Relaxed structures from a DFT study of interstitial H in amorphous In-Ga-Zn oxide (In:Ga:Zn = 1:3:2)

They can include metastable forms and reference structures, such as a clean host or a free molecule. Learned potentials proposed many of the starting structures, and made any amorphous part.

A periodic cell (Ga36HIn12O96Zn24, charge -1), relaxed in r2SCAN:
169
Lattice="12.8426 0 0 0 12.8426 0 0 0 12.8426" pbc="T T T"
In 2.14 3.064 0.104
Ga 5.97 8.28 0.096
Ga 5.944 2.688 0.321
Zn 10.125 7.673 0.342
Ga 10.133 12.106 0.275
O 7.031 1.171 0.35
In 3.488 6.42 0.45
O 4.096 8.582 0.386
In 8.845 2.484 0.522
Zn 0.08 5.833 0.475
O 6.325 10.189 0.571
Zn 12.009 2.824 0.695
O 7.291 3.896 0.703
O 0.775 12.009 0.779
O 10.386 3.803 0.952
O 1.569 6.899 1.125
Ga 6.947 12.255 1.108
O 2.209 1.248 1.221
O 4.376 2.935 1.199
In 7.357 5.936 1.22
O 0.647 4.088 1.304
O 9.705 9.301 1.34
O 11.308 6.502 1.35
Zn 0.757 8.508 1.423
In 4.346 10.487 1.359
Zn 7.83 9.573 1.782
O 6.735 7.854 1.923
O 5.215 12.434 1.9
Zn 4.041 1.148 1.999
O 10.716 11.978 1.993
Ga 10.462 5.122 2.245
O 4.054 5.726 2.33
O 12.651 9.842 2.419
Ga 1.069 11.244 2.437
O 8.993 1.631 2.536
Ga 10.836 10.122 2.483
O 2.637 10.316 2.57
O 7.729 11.458 2.643
O 11.941 1.902 2.672
Zn 1.038 1.56 2.756
Zn 4.907 4.042 2.842
O 8.742 5.572 2.789
Ga 10.585 0.742 2.971
Zn 0.615 4.814 3.099
O 6.243 2.688 3.366
O 5.187 9.669 3.392
O 1.171 12.616 3.65
Zn 6.021 11.403 3.737
O 3.477 1.705 3.823
O 11.489 4.694 3.775
Ga 7.998 2.332 3.915
Ga 3.199 6.175 3.878
O 1.383 6.385 3.877
Zn 5.896 7.782 3.912
O 1.115 3.111 4.04
O 10.078 10.045 4.14
O 6.236 5.676 4.288
Zn 8.918 11.647 4.313
O 10.28 0.159 4.646
Zn 12.054 2.939 4.567
O 3.708 4.483 4.604
Ga 8.052 5.363 4.554
In 3.428 9.666 4.563
Ga 2.687 0.083 4.676
O 4.532 12.321 4.714
O 3.925 7.569 4.836
In 5.392 1.408 4.861
O 11.74 7.613 4.896
O 8.704 3.67 4.952
Ga 0.722 7.641 5.077
O 1.407 9.335 5.087
Ga 2.591 3.038 5.217
Zn 11.02 5.854 5.333
O 7.294 11.424 5.329
O 7.461 1.325 5.393
Ga 10.861 9.11 5.49
O 9.17 6.346 5.64
O 7.079 8.241 5.649
Ga 5.263 4.801 5.777
O 2.564 11.405 5.864
O 2.357 1.278 6.046
O 4.913 2.929 6.239
Ga 6.73 9.928 6.234
O 4.889 10.028 6.312
Zn 11.134 0.23 6.386
O 11.97 2.228 6.448
Ga 0.865 10.801 6.408
O 12.047 10.002 6.524
O 1.341 6.915 6.645
Zn 8.021 3.245 6.839
O 6.888 4.858 6.782
Ga 8.457 7.596 6.764
Ga 4.237 11.71 6.789
O 1.758 3.564 6.851
O 11.902 5.095 6.88
O 9.7 8.936 6.915
Zn 3.216 7.43 6.973
O 0.09 12.546 6.977
O 5.405 0.287 7.062
O 4.319 5.739 7.117
In 7.601 12.828 7.089
Ga 0.984 1.789 7.179
O 9.6 12.424 7.367
Ga 11.329 3.545 7.692
Ga 5.27 1.987 7.837
H 4.994 8.707 7.77
O 7.48 10.54 7.834
Ga 0.407 5.915 7.854
Zn 3.115 4.386 8.033
Zn 9.656 10.617 7.994
O 9.525 3.532 8.069
O 7.109 1.978 8.194
Zn 12.365 9.047 8.257
O 1.109 10.295 8.298
In 6.221 5.982 8.382
Ga 2.86 9.56 8.445
O 7.919 7.372 8.545
O 5.399 8.194 8.499
O 3.624 11.338 8.485
O 12.305 7.234 8.845
O 4.102 2.916 8.899
O 1.058 1.343 8.965
O 1.765 5.4 9.008
In 0.1 12.174 9.117
O 11.352 10.462 9.242
O 12.111 3.659 9.318
In 7.061 9.205 9.439
Ga 9.093 4.158 9.759
O 11.481 0.838 9.898
O 4.775 5.911 9.853
O 5.268 0.663 10.045
O 7.417 5.015 9.995
O 8.427 0.183 10.201
Zn 7.066 1.655 10.203
Ga 12.779 2.216 10.197
O 10.02 5.654 10.287
Ga 4.462 7.707 10.265
O 3.602 9.473 10.251
O 8.845 10.034 10.339
Ga 11.57 6.605 10.426
In 4.388 11.586 10.431
Ga 4.215 2.084 10.529
O 6.303 10.881 10.5
Ga 9.917 1.137 10.714
Ga 1.852 5.757 10.781
Zn 8.354 6.612 10.773
Ga 10.598 9.763 10.772
O 8.908 2.709 10.92
Ga 7.891 11.499 11.03
O 1.03 12.043 11.018
O 6.153 8.11 11.062
Zn 5.761 4.995 11.244
O 2.888 7.224 11.243
O 5.656 3.009 11.342
O 0.11 5.887 11.39
O 10.909 8.086 11.362
O 2.851 1.563 11.559
Zn 2.607 9.112 11.891
O 0.257 2.401 11.991
O 2.83 4.731 11.996
O 11.166 11 12.06
Ga 0.172 10.966 12.237
O 3.497 11.588 12.391
Ga 2.124 0.048 12.473
O 0.827 9.311 12.457
O 10.251 1.026 12.592
O 8.383 7.039 12.606
O 5.593 6.179 12.822
O 8.382 11.694 12.789

A periodic cell (Ga36HIn12O96Zn24, charge -1), relaxed in HSE06:
169
Lattice="12.8426 0 0 0 12.8426 0 0 0 12.8426" pbc="T T T"
O 5.584 6.207 0.006
O 8.32 11.748 0.016
In 2.131 3.064 0.076
Ga 5.95 8.21 0.071
Ga 5.947 2.771 0.316
Ga 10.1 12.113 0.275
O 7.058 1.281 0.379
Zn 10.112 7.699 0.363
O 4.067 8.567 0.384
In 8.857 2.537 0.505
Zn 0.068 5.826 0.473
In 3.459 6.432 0.464
O 6.339 10.012 0.527
Zn 12.025 2.815 0.704
O 7.31 3.96 0.67
O 0.795 12.018 0.759
O 10.406 3.808 0.948
O 1.543 6.907 1.127
O 2.213 1.26 1.189
O 4.38 2.95 1.196
Ga 7.018 12.461 1.228
O 0.653 4.086 1.298
In 7.359 5.954 1.278
In 4.416 10.467 1.341
O 11.289 6.498 1.35
Zn 0.735 8.526 1.369
O 9.705 9.33 1.358
Zn 7.811 9.572 1.75
O 5.241 12.446 1.839
Zn 4.04 1.157 1.966
O 6.745 7.803 2.037
O 10.706 11.996 1.982
Ga 10.471 5.115 2.251
O 4.029 5.719 2.329
O 12.664 9.87 2.392
Ga 1.107 11.247 2.407
O 8.995 1.647 2.511
Ga 10.852 10.152 2.479
O 2.685 10.354 2.544
Zn 1.055 1.554 2.747
O 11.951 1.896 2.668
O 7.717 11.503 2.669
O 8.751 5.507 2.815
Zn 4.889 4.041 2.854
Ga 10.582 0.756 2.953
Zn 0.623 4.813 3.097
O 6.241 2.677 3.325
O 5.184 9.693 3.379
O 1.193 12.611 3.628
O 3.467 1.693 3.803
O 11.492 4.686 3.78
Zn 6.036 11.386 3.787
Ga 7.978 2.3 3.901
Ga 3.213 6.168 3.888
O 1.401 6.372 3.897
Zn 5.915 7.777 3.912
O 1.116 3.109 4.032
O 10.125 10.076 4.141
O 6.239 5.607 4.31
Zn 8.93 11.653 4.328
In 3.436 9.667 4.536
O 10.283 0.189 4.63
Zn 12.066 2.931 4.561
O 3.708 4.471 4.612
Ga 8.052 5.316 4.567
Ga 2.687 0.075 4.675
O 4.532 12.332 4.714
In 5.371 1.417 4.812
O 3.944 7.575 4.812
O 11.757 7.606 4.874
O 8.64 3.606 5
Ga 0.736 7.645 5.072
O 1.431 9.333 5.068
O 7.417 1.158 5.239
Ga 2.579 3.04 5.205
Zn 11.035 5.858 5.34
O 7.322 11.339 5.349
Ga 10.88 9.099 5.471
O 9.17 6.298 5.65
O 7.073 8.205 5.658
Ga 5.272 4.792 5.795
O 2.567 11.404 5.865
O 2.337 1.283 6.023
O 4.966 2.911 6.216
Ga 6.732 9.877 6.272
O 4.897 10.028 6.306
Zn 11.13 0.241 6.374
Ga 0.872 10.793 6.416
O 11.981 2.243 6.461
O 12.077 9.954 6.516
O 1.331 6.939 6.654
O 1.782 3.56 6.849
O 6.876 4.875 6.832
Ga 8.464 7.571 6.753
Ga 4.24 11.699 6.787
Zn 8.04 3.313 6.908
O 11.916 5.106 6.896
O 9.704 8.915 6.87
Zn 3.219 7.43 6.962
O 0.069 12.517 6.974
In 7.59 12.815 7.013
O 5.417 0.261 7.076
O 4.315 5.735 7.11
Ga 0.993 1.816 7.178
O 9.574 12.423 7.325
Ga 11.346 3.561 7.708
Ga 5.291 1.974 7.809
H 4.976 8.712 7.775
Ga 0.408 5.944 7.868
O 7.509 10.491 7.853
Zn 9.645 10.609 7.937
Zn 3.126 4.391 8.048
O 7.137 1.95 8.14
O 9.548 3.578 8.105
Zn 12.351 9.056 8.272
O 1.095 10.309 8.314
In 6.224 6.014 8.4
Ga 2.853 9.575 8.449
O 7.913 7.379 8.523
O 5.393 8.205 8.495
O 3.62 11.35 8.487
O 1.039 1.339 8.947
O 4.123 2.887 8.876
O 12.293 7.238 8.865
O 1.756 5.397 9.013
In 0.094 12.183 9.101
O 11.284 10.447 9.232
O 12.12 3.648 9.329
In 7.064 9.191 9.457
Ga 9.098 4.179 9.793
O 4.759 5.91 9.833
O 11.474 0.831 9.901
O 7.424 5.042 10.019
O 5.298 0.667 10.074
Zn 7.098 1.595 10.154
Ga 12.774 2.202 10.196
Ga 4.442 7.709 10.245
O 3.594 9.473 10.241
O 8.44 0.127 10.26
O 10.018 5.662 10.354
Ga 11.564 6.624 10.449
In 4.392 11.588 10.419
Ga 4.241 2.091 10.524
O 8.786 9.978 10.485
O 6.283 10.869 10.492
Ga 9.913 1.117 10.724
Ga 1.843 5.766 10.783
Zn 8.344 6.604 10.847
Ga 10.564 9.769 10.783
O 8.897 2.69 10.896
O 6.142 8.061 11.027
O 1.004 12.063 11.002
Ga 7.844 11.464 11.107
Zn 5.747 5.031 11.244
O 2.882 7.226 11.234
O 5.627 3.053 11.351
O 0.107 5.898 11.391
O 10.91 8.102 11.383
O 2.857 1.573 11.532
Zn 2.609 9.118 11.889
O 0.258 2.399 11.983
O 2.806 4.751 12.014
O 11.143 11.023 12.055
Ga 0.153 10.995 12.226
Ga 2.135 0.051 12.445
O 0.816 9.343 12.423
O 3.506 11.595 12.36
O 10.231 1.031 12.596
O 8.346 7.08 12.665

A periodic cell (Ga36HIn12O96Zn24, charge -1), relaxed in r2SCAN:
169
Lattice="12.8426 0 0 0 12.8426 0 0 0 12.8426" pbc="T T T"
In 2.314 3.119 0.098
In 8.847 2.701 0.344
Zn 10.075 7.707 0.342
O 7.079 1.407 0.387
Ga 5.945 2.863 0.381
O 4.08 8.704 0.355
O 8.26 11.769 0.385
Zn 12.048 2.861 0.494
Zn 0.114 5.839 0.546
In 3.444 6.528 0.494
O 6.535 9.707 0.487
O 7.269 4.112 0.72
O 0.767 12.103 0.665
O 10.433 3.892 0.887
O 2.3 1.282 1.176
O 1.55 7.016 1.171
O 4.386 3.013 1.317
O 0.757 4.123 1.295
In 7.371 6.112 1.337
Zn 0.599 8.565 1.319
O 11.307 6.555 1.359
O 9.632 9.271 1.422
In 4.47 10.571 1.384
Ga 7.281 12.809 1.63
O 10.66 12.058 1.753
O 5.416 12.499 1.93
Zn 4.123 1.151 1.982
Zn 7.809 9.451 2.112
O 12.008 1.948 2.239
Ga 10.496 5.134 2.233
O 4.1 5.786 2.319
O 12.604 9.949 2.304
Ga 10.787 10.294 2.347
Ga 1.035 11.322 2.321
O 8.824 1.359 2.368
O 2.641 10.469 2.494
Ga 10.659 0.827 2.623
Zn 1.019 1.601 2.622
O 7.022 7.741 2.575
O 8.775 5.412 2.817
Zn 5.047 4.091 2.919
O 7.738 11.412 2.981
Zn 0.543 4.71 3.134
O 6.27 2.502 3.332
O 5.114 9.672 3.301
O 1.052 12.673 3.563
O 3.434 1.629 3.809
O 11.445 4.622 3.793
Ga 3.154 6.092 3.836
Ga 8.014 2.119 3.882
O 1.337 6.282 3.948
Zn 6.062 11.206 3.999
O 0.988 3.014 4.063
Zn 5.828 7.71 4.062
O 10.287 10.38 4.114
O 6.243 5.317 4.252
O 10.706 1.059 4.449
In 3.293 9.687 4.412
Zn 11.851 2.728 4.465
Ga 8.078 5.177 4.542
Zn 9.025 11.887 4.463
Ga 2.524 0.114 4.647
O 3.717 4.412 4.568
O 4.434 12.196 4.695
In 5.354 1.261 4.791
O 3.867 7.533 4.766
O 11.678 7.626 4.842
O 7.492 0.625 4.904
O 8.646 3.427 4.991
O 1.315 9.324 5.032
Ga 2.544 3.041 5.118
Ga 0.667 7.604 5.092
Zn 11.001 5.853 5.31
Ga 10.783 9.15 5.382
O 9.109 6.298 5.602
Ga 5.377 4.601 5.789
H 7.886 10.19 5.778
O 7.066 10.732 5.789
O 2.352 11.495 5.836
O 6.622 7.907 5.932
O 2.276 1.346 6.026
Zn 11.275 0.381 6.183
O 5.137 2.782 6.199
O 4.384 9.951 6.269
Ga 0.742 10.709 6.389
O 9.623 12.174 6.378
O 9.312 9.112 6.535
O 12.066 2.306 6.605
O 11.96 9.815 6.597
O 1.391 7.027 6.689
Zn 3.352 7.155 6.718
Ga 8.315 7.554 6.692
Ga 4.067 11.759 6.684
O 1.906 3.737 6.808
O 7.011 4.78 6.812
O 5.404 0.206 6.935
Zn 8.171 3.235 6.944
O 11.955 5.213 6.871
Ga 5.994 9.379 6.886
In 7.606 12.711 6.921
O 12.789 12.382 7.008
O 4.478 5.602 7.075
Ga 1.061 2.104 7.197
Ga 11.394 3.681 7.729
Zn 9.793 10.774 7.777
O 7.353 1.747 7.913
Ga 5.482 1.855 7.85
Ga 0.506 5.931 7.891
Zn 3.274 4.371 8.121
O 9.618 3.648 8.169
O 3.657 8.241 8.302
O 1.122 10.229 8.267
In 6.334 5.887 8.395
Zn 12.332 9.02 8.361
O 7.851 7.418 8.511
O 8.028 11.469 8.539
O 3.618 11.565 8.488
Ga 2.875 9.874 8.677
O 1.222 1.475 8.908
O 4.331 2.886 8.851
O 12.426 7.227 8.935
O 1.897 5.426 9.027
In 0.238 12.375 9.06
In 6.997 9.602 9.241
O 11.085 10.329 9.183
O 12.357 3.871 9.252
O 11.626 1.052 9.804
Ga 9.125 4.288 9.847
O 4.79 5.922 9.758
O 5.483 0.662 9.89
Ga 4.227 7.69 9.99
Zn 7.359 12.768 10.006
Ga 0.11 2.395 10.126
O 7.456 5.118 10.08
O 10.026 5.825 10.28
O 3.523 9.787 10.407
Ga 4.48 2.112 10.517
Ga 11.616 6.68 10.503
In 4.373 11.752 10.527
Zn 8.389 6.878 10.686
O 5.914 8.272 10.662
Ga 10.121 1.31 10.769
Ga 1.845 5.806 10.802
O 8.549 9.585 10.85
Ga 10.391 9.783 10.786
O 6.361 11.129 10.763
O 1.067 12.069 10.94
O 9.062 12.691 10.882
O 9.195 2.88 11.001
Zn 5.771 5.129 11.249
O 2.844 7.332 11.196
O 10.951 8.158 11.423
O 3.058 1.534 11.499
O 5.483 3.254 11.502
O 0.129 5.903 11.454
O 0.464 2.51 11.9
O 2.869 4.866 12.042
Zn 2.567 9.195 11.959
O 11.092 11.03 12.003
Ga 7.542 10.588 12.053
Ga 0.095 11.049 12.159
O 0.756 9.392 12.385
Ga 2.167 0.12 12.461
Ga 5.801 8.211 12.507
O 3.59 11.717 12.508
O 8.264 7.166 12.595
O 10.451 1.248 12.683
O 5.585 6.381 12.809
Ga 9.969 12.304 12.78

A periodic cell (Ga36HIn12O96Zn24, charge -1), relaxed in HSE06:
169
Lattice="12.8426 0 0 0 12.8426 0 0 0 12.8426" pbc="T T T"
In 2.296 3.122 0.091
In 8.843 2.706 0.339
O 7.091 1.419 0.409
Ga 5.95 2.867 0.381
Zn 10.104 7.704 0.363
O 4.054 8.715 0.362
O 8.244 11.762 0.371
Zn 12.047 2.865 0.507
Zn 0.129 5.841 0.542
In 3.443 6.518 0.503
O 6.527 9.688 0.477
O 7.268 4.119 0.712
O 0.789 12.1 0.66
O 10.421 3.877 0.902
O 1.558 7.036 1.145
O 2.3 1.297 1.169
O 4.397 3.013 1.315
O 0.758 4.127 1.301
In 7.376 6.115 1.329
Zn 0.602 8.584 1.306
O 11.321 6.534 1.37
O 9.648 9.27 1.435
In 4.455 10.579 1.387
Ga 7.275 12.799 1.625
O 10.649 12.062 1.747
O 5.41 12.494 1.916
Zn 4.122 1.163 1.988
Zn 7.815 9.434 2.094
O 12.012 1.93 2.232
Ga 10.494 5.126 2.236
O 4.095 5.788 2.32
O 12.609 9.965 2.304
Ga 1.045 11.327 2.32
O 8.824 1.35 2.387
Ga 10.794 10.307 2.35
O 2.644 10.47 2.501
Ga 10.655 0.828 2.622
Zn 1.023 1.6 2.626
O 7.02 7.729 2.566
O 8.773 5.415 2.81
Zn 5.035 4.083 2.927
O 7.729 11.412 2.975
Zn 0.538 4.713 3.145
O 6.259 2.483 3.337
O 5.104 9.682 3.293
O 1.075 12.673 3.558
O 3.434 1.63 3.818
O 11.439 4.621 3.797
Ga 3.158 6.094 3.838
Ga 7.997 2.103 3.884
O 1.345 6.295 3.936
Zn 6.057 11.207 3.999
O 0.99 3.018 4.064
Zn 5.828 7.726 4.051
O 10.298 10.384 4.114
O 6.247 5.295 4.261
O 10.737 1.053 4.446
In 3.299 9.682 4.411
Zn 11.857 2.725 4.465
Ga 8.08 5.165 4.526
Zn 9.009 11.864 4.471
O 3.712 4.415 4.568
Ga 2.528 0.116 4.657
O 4.432 12.21 4.7
In 5.346 1.264 4.798
O 3.868 7.535 4.759
O 7.471 0.62 4.914
O 11.691 7.631 4.852
O 8.628 3.416 4.983
O 1.34 9.322 5.046
Ga 2.544 3.042 5.114
Ga 0.68 7.609 5.092
Zn 11.003 5.863 5.316
Ga 10.796 9.157 5.38
O 9.099 6.281 5.599
Ga 5.38 4.603 5.796
H 7.892 10.181 5.788
O 7.081 10.73 5.785
O 6.63 7.925 5.907
O 2.354 11.506 5.852
O 2.259 1.353 6.022
Zn 11.271 0.377 6.189
O 5.123 2.784 6.191
O 4.4 9.961 6.251
Ga 0.754 10.71 6.409
O 9.607 12.183 6.383
O 9.315 9.108 6.513
O 12.069 2.313 6.616
O 11.98 9.809 6.586
O 1.401 7.011 6.68
Zn 3.359 7.155 6.719
Ga 8.313 7.556 6.668
Ga 4.07 11.756 6.689
O 1.918 3.736 6.803
O 6.997 4.76 6.833
O 5.395 0.21 6.941
Zn 8.177 3.236 6.944
O 11.958 5.22 6.879
Ga 6.003 9.38 6.875
In 7.594 12.714 6.921
O 12.778 12.371 7.034
O 4.484 5.603 7.076
Ga 1.061 2.122 7.194
Ga 11.398 3.69 7.731
Ga 5.478 1.867 7.831
Zn 9.76 10.769 7.776
O 7.341 1.744 7.901
Ga 0.51 5.943 7.893
Zn 3.281 4.369 8.12
O 9.624 3.642 8.171
O 3.662 8.253 8.302
O 1.128 10.232 8.274
In 6.36 5.883 8.4
Zn 12.326 9.035 8.363
O 7.842 7.411 8.476
O 7.999 11.471 8.53
O 3.637 11.55 8.491
Ga 2.873 9.877 8.689
O 1.214 1.499 8.905
O 4.335 2.869 8.854
O 12.437 7.236 8.934
O 1.895 5.42 9.03
In 0.259 12.415 9.063
In 6.987 9.593 9.241
O 11.037 10.29 9.174
O 12.356 3.873 9.25
O 4.817 5.917 9.747
O 11.629 1.059 9.819
Ga 9.14 4.285 9.846
O 5.471 0.642 9.935
Ga 4.231 7.67 9.971
Zn 7.35 12.752 10.009
Ga 0.102 2.407 10.13
O 7.478 5.126 10.087
O 10.049 5.819 10.26
O 3.498 9.802 10.417
Ga 4.48 2.102 10.522
Ga 11.626 6.688 10.496
In 4.381 11.733 10.533
Zn 8.427 6.85 10.723
O 5.888 8.283 10.661
Ga 10.12 1.308 10.777
Ga 1.847 5.804 10.802
O 8.539 9.574 10.848
Ga 10.38 9.773 10.789
O 6.359 11.106 10.757
O 1.052 12.087 10.937
O 9.056 12.699 10.879
O 9.21 2.885 11.004
Zn 5.783 5.125 11.249
O 2.861 7.32 11.181
O 0.136 5.919 11.449
O 10.945 8.152 11.421
O 3.041 1.555 11.498
O 5.479 3.25 11.505
O 0.453 2.54 11.896
Zn 2.545 9.164 11.944
Ga 7.532 10.569 12.05
O 11.087 11.037 11.99
O 2.854 4.872 12.059
Ga 0.088 11.067 12.155
O 0.742 9.412 12.377
Ga 2.181 0.129 12.461
Ga 5.746 8.226 12.497
O 3.606 11.74 12.506
O 8.315 7.126 12.619
O 10.427 1.241 12.686
O 5.582 6.398 12.805
Ga 9.953 12.298 12.776

A periodic cell (Ga36In12O96Zn24), relaxed in r2SCAN:
168
Lattice="12.8426 0 0 0 12.8426 0 0 0 12.8426" pbc="T T T"
In 2.308 3.146 0.16
O 8.42 11.955 0.2
Ga 10.238 12.214 0.219
O 7.089 1.415 0.335
In 8.885 2.643 0.277
O 4.17 8.704 0.335
Ga 5.965 2.882 0.359
Zn 10.18 7.733 0.437
O 6.605 9.86 0.356
Zn 12.073 2.913 0.515
In 3.538 6.527 0.486
O 7.322 4.114 0.644
Zn 0.184 5.941 0.627
O 0.774 12.134 0.653
O 10.421 3.863 0.874
O 2.322 1.288 1.228
O 1.674 7.051 1.219
O 4.407 3.038 1.293
O 0.768 4.163 1.331
In 4.453 10.598 1.317
In 7.353 6.064 1.399
O 11.328 6.511 1.415
O 9.722 9.354 1.396
Zn 0.92 8.697 1.475
Ga 7.386 0.005 1.567
O 5.475 12.539 1.948
Zn 4.149 1.198 2.02
Zn 7.846 9.504 1.969
O 10.779 12.047 1.976
O 12.004 1.884 2.168
Ga 10.501 5.084 2.247
O 4.22 5.824 2.32
Ga 1.044 11.396 2.327
O 8.858 1.37 2.372
O 6.944 7.829 2.385
O 12.682 9.965 2.388
O 2.579 10.38 2.4
Ga 10.876 10.23 2.46
Zn 0.999 1.635 2.645
Ga 10.665 0.868 2.796
O 8.791 5.427 2.839
O 7.823 11.416 2.776
Zn 5.066 4.091 2.924
Zn 0.551 4.726 3.174
O 5.091 9.755 3.224
O 6.277 2.537 3.288
O 1.083 12.708 3.587
Zn 5.995 11.417 3.712
O 3.446 1.724 3.838
O 11.454 4.597 3.813
Ga 3.221 6.128 3.81
Ga 8.013 2.149 3.874
Zn 5.806 7.814 3.907
O 1.408 6.277 3.95
O 0.996 3.034 4.098
O 10.315 10.224 4.198
O 6.293 5.357 4.264
In 3.318 9.776 4.399
O 10.785 1.179 4.578
Zn 11.919 2.784 4.637
O 3.752 4.46 4.565
Ga 8.112 5.169 4.57
Zn 8.817 11.384 4.564
O 4.328 12.239 4.625
Ga 2.533 0.17 4.685
O 3.905 7.601 4.719
In 5.364 1.285 4.791
O 11.792 7.526 4.838
O 7.46 0.799 4.996
O 8.675 3.436 4.998
Ga 2.581 3.079 5.125
Ga 0.774 7.576 5.118
O 1.366 9.319 5.07
Zn 11.024 5.803 5.343
O 7.065 11.09 5.323
Ga 10.869 8.975 5.418
O 9.138 6.298 5.617
O 6.762 8.116 5.666
Ga 5.409 4.632 5.776
O 2.342 11.518 5.879
O 2.288 1.39 6.069
O 5.117 2.826 6.188
O 4.495 9.991 6.243
Zn 11.216 0.39 6.27
Ga 6.311 9.754 6.314
Ga 0.77 10.681 6.426
Ga 8.302 7.615 6.588
O 11.994 9.751 6.645
O 9.568 12.104 6.556
O 12.119 2.299 6.696
O 1.483 7.029 6.73
Zn 3.466 7.258 6.681
O 9.506 8.982 6.658
Ga 4.055 11.756 6.701
O 1.933 3.806 6.812
O 7.037 4.726 6.842
O 5.322 0.248 6.897
Zn 8.143 3.12 6.922
O 11.999 5.177 6.893
In 7.517 12.591 6.894
O 4.537 5.668 7.053
O 12.704 12.29 7.063
Ga 1.121 2.178 7.26
Zn 10.277 10.649 7.59
Ga 5.406 1.881 7.814
Ga 11.409 3.669 7.779
O 6.982 10.604 7.83
Ga 0.574 5.895 7.882
O 7.281 1.636 7.973
O 9.61 3.583 8.123
Zn 3.321 4.465 8.103
O 7.571 7.583 8.312
O 3.796 8.266 8.305
O 1.188 10.166 8.271
In 6.35 5.861 8.398
Zn 12.479 8.938 8.436
O 3.62 11.558 8.503
Ga 2.941 9.852 8.687
O 4.308 2.947 8.832
O 1.239 1.509 8.955
O 12.461 7.143 8.962
O 1.91 5.384 9.069
In 0.283 12.396 9.083
O 11.225 10.269 9.242
O 12.302 3.858 9.339
In 7.144 9.387 9.428
O 11.654 0.984 9.844
Ga 9.151 4.177 9.808
O 4.809 5.89 9.761
O 5.305 0.723 9.903
Zn 7.146 0.389 9.985
Ga 4.256 7.658 10
O 7.528 5.133 10.077
O 8.874 12.693 10.112
Ga 0.073 2.372 10.187
O 10.092 5.682 10.332
O 3.565 9.762 10.427
Ga 4.366 2.209 10.514
Ga 11.666 6.592 10.532
In 4.401 11.718 10.516
Ga 10.026 1.121 10.646
O 6.433 11.198 10.592
O 5.935 8.247 10.684
Ga 1.874 5.771 10.838
Ga 10.491 9.731 10.826
O 9.156 2.759 10.941
O 8.655 9.675 10.882
O 1.166 12.051 10.931
Zn 8.535 6.528 11.072
O 2.876 7.308 11.195
Zn 5.779 5.118 11.253
O 10.956 8.072 11.441
O 3.004 1.621 11.541
O 5.524 3.242 11.461
O 0.179 5.892 11.529
O 0.463 2.509 11.95
Ga 7.606 10.804 11.929
Zn 2.61 9.142 11.955
O 11.184 11.031 12.007
O 2.929 4.857 12.068
Ga 0.202 11.028 12.139
Ga 2.19 0.17 12.479
O 10.373 1.1 12.529
O 0.829 9.379 12.453
O 3.64 11.785 12.506
Ga 5.925 8.247 12.558
O 5.661 6.397 12.777
O 8.309 7.229 12.755
